Relaxed crystal structures

SrMg11Pt (C2/m), relaxed in r2SCAN:
{"group": "C2/m", "cell": {"a": 5.733, "b": 14.449, "c": 7.731, "beta": 110.58}, "sites": [["Sr", "2a", 0, 0, 0], ["Mg", "2c", 0, 0, 0.5], ["Mg", "4e", 0.25, 0.25, 0], ["Mg", "8j", 0.0973, 0.3954, 0.2281], ["Mg", "8j", 0.1935, 0.1688, 0.3642], ["Pt", "2d", 0, 0.5, 0.5]]}

Mg3Pt (P63cm), relaxed in r2SCAN:
{"group": "P6_3cm", "cell": {"a": 7.909, "c": 8.322}, "sites": [["Mg", "2a", 0, 0, 0], ["Mg", "4b", "1/3", "2/3", 0.1116], ["Mg", "6c", 0.2832, 0, 0.2388], ["Mg", "6c", 0.3742, 0, 0.8962], ["Pt", "6c", 0.3281, 0, 0.5678]]}

SrPtIn (Pnma), relaxed in r2SCAN:
{"group": "Pnma", "cell": {"a": 7.623, "b": 4.53, "c": 8.514}, "sites": [["Sr", "4c", 0.0304, 0.25, 0.1786], ["Pt", "4c", 0.2784, 0.25, 0.8795], ["In", "4c", 0.1463, 0.25, 0.5654]]}

Mg2PtSi (P63/mmc), relaxed in r2SCAN:
{"group": "P6_3/mmc", "cell": {"a": 4.274, "c": 8.521}, "sites": [["Mg", "4f", "1/3", "2/3", 0.5848], ["Pt", "2c", "1/3", "2/3", 0.25], ["Si", "2b", 0, 0, 0.25]]}

SrPtSn (Pnma), relaxed in r2SCAN:
{"group": "Pnma", "cell": {"a": 7.698, "b": 4.74, "c": 8.023}, "sites": [["Sr", "4c", 0.0202, 0.25, 0.1826], ["Pt", "4c", 0.2999, 0.25, 0.894], ["Sn", "4c", 0.1626, 0.25, 0.5755]]}

MgPt5P (P4/mmm), relaxed in r2SCAN:
{"group": "P4/mmm", "cell": {"a": 3.909, "c": 6.96}, "sites": [["Mg", "1a", 0, 0, 0], ["Pt", "1c", 0.5, 0.5, 0], ["Pt", "4i", 0, 0.5, 0.2921], ["P", "1d", 0.5, 0.5, 0.5]]}

Mg2PtGe (P63/mmc), relaxed in r2SCAN:
{"group": "P6_3/mmc", "cell": {"a": 4.383, "c": 8.468}, "sites": [["Mg", "4f", "1/3", "2/3", 0.5832], ["Pt", "2c", "1/3", "2/3", 0.25], ["Ge", "2b", 0, 0, 0.25]]}
